Relaxed structures from a DFT study of a free-standing (101) film of 8 cation layers cut from polar orthorhombic (Pca21) HfO2; polar axis c, with 3 × (O replaced by 2 F) on each face per 36 Å² cell

They can include metastable forms, forms that only their symmetry keeps from distorting, and reference structures, such as a clean host or a free molecule. Many lattices were held, and may come from another functional. Learned potentials proposed many of the starting structures, and made any amorphous part.

A film (12 F, 16 Hf and 26 O atoms), relaxed in r2SCAN+rVV10:
54
Lattice="5.0147 0 0 0 7.2581 0 0 0 30.9" pbc="T T F"
F 1.298 4.001 7.023
F 1.332 0.216 7.113
F 4.308 0.981 8.925
Hf 1.203 4.246 8.885
O 2.508 5.757 8.937
Hf 1.266 0.145 8.987
F 1.974 2.164 8.971
F 4.287 3.437 8.98
O 0.113 5.852 9.561
Hf 3.547 2.223 10.602
O 2.231 3.87 10.675
O 2.551 0.254 10.759
Hf 3.552 5.576 10.839
F 0.429 1.401 10.905
O 4.644 3.851 11.471
O 4.672 6.514 12.354
O 2.722 2.085 12.454
Hf 1.364 0.325 12.609
O 2.313 5.574 12.61
Hf 1.306 3.69 12.729
O 0.365 1.979 13.382
O 2.432 0.254 14.293
O 0.334 4.552 14.311
Hf 3.693 5.708 14.284
O 2.71 3.674 14.455
Hf 3.758 1.849 14.632
O 4.845 0.017 15.016
O 2.713 5.703 16.059
O 4.832 2.549 16.195
Hf 1.404 3.827 16.155
O 2.426 1.744 16.345
Hf 1.336 7.225 16.4
O 0.371 5.404 16.967
O 2.672 3.79 17.696
O 0.249 0.587 18.016
Hf 3.66 1.981 18.11
O 2.742 7.184 18.219
Hf 3.808 5.338 18.284
O 4.896 3.507 18.781
O 2.299 2.087 19.709
Hf 1.386 7.247 19.768
O 2.347 5.227 19.855
O 4.872 5.846 20.062
F 4.858 1.413 20.352
Hf 1.028 3.696 20.423
O 2.446 0.08 21.455
O 4.196 3.63 21.466
Hf 3.54 5.598 21.84
Hf 3.51 1.756 22.027
F 1.573 2.475 22.091
F 1.565 4.903 22.118
F 4.712 0.037 22.364
F 3.687 5.282 23.688
F 3.61 1.969 23.877

A film (12 F, 16 Hf and 26 O atoms), relaxed in r2SCAN+rVV10:
54
Lattice="5.0147 0 0 0 7.2581 0 0 0 30.7" pbc="T T F"
F 1.242 0.24 7.006
F 1.259 4.126 7.009
F 4.143 0.979 8.703
F 4.086 3.447 8.658
F 2.404 5.809 8.691
Hf 1.092 0.259 8.873
Hf 1.002 4.12 8.868
O 1.684 2.184 9.142
O 0.026 5.863 9.438
Hf 3.383 2.237 10.333
O 2.274 4.153 10.557
O 2.44 0.114 10.692
Hf 3.613 5.656 10.84
F 0.036 0.98 10.873
O 4.753 3.714 11.065
O 2.486 2.193 12.128
O 4.901 6.123 12.347
Hf 1.221 3.775 12.509
Hf 1.359 0.353 12.604
O 2.428 5.528 12.707
O 0.279 1.999 13.164
O 2.793 0.412 14.014
O 0.241 4.29 14.29
Hf 3.805 5.739 14.259
O 2.723 3.599 14.477
Hf 3.944 1.957 14.639
O 0.194 7.234 14.72
O 2.7 5.864 15.979
Hf 1.437 3.882 16.061
O 0.216 2.24 16.222
Hf 1.297 0.101 16.441
O 2.748 1.549 16.41
O 0.285 5.428 16.685
O 2.787 3.841 17.535
O 4.936 0.311 17.993
Hf 3.867 5.486 18.096
Hf 3.729 2.065 18.191
O 2.394 6.975 18.352
O 4.994 3.646 18.571
O 2.246 2.126 19.634
F 2.546 4.86 19.827
Hf 1.106 0.183 19.86
O 4.949 5.724 20.008
O 4.783 1.687 20.143
Hf 0.877 3.602 20.367
O 2.536 7.235 21.26
O 4.193 3.656 21.559
Hf 3.511 1.719 21.832
Hf 3.601 5.581 21.828
F 4.915 0.03 22.007
F 1.582 2.393 22.042
F 1.637 4.861 21.997
F 3.773 1.71 23.69
F 3.752 5.602 23.694
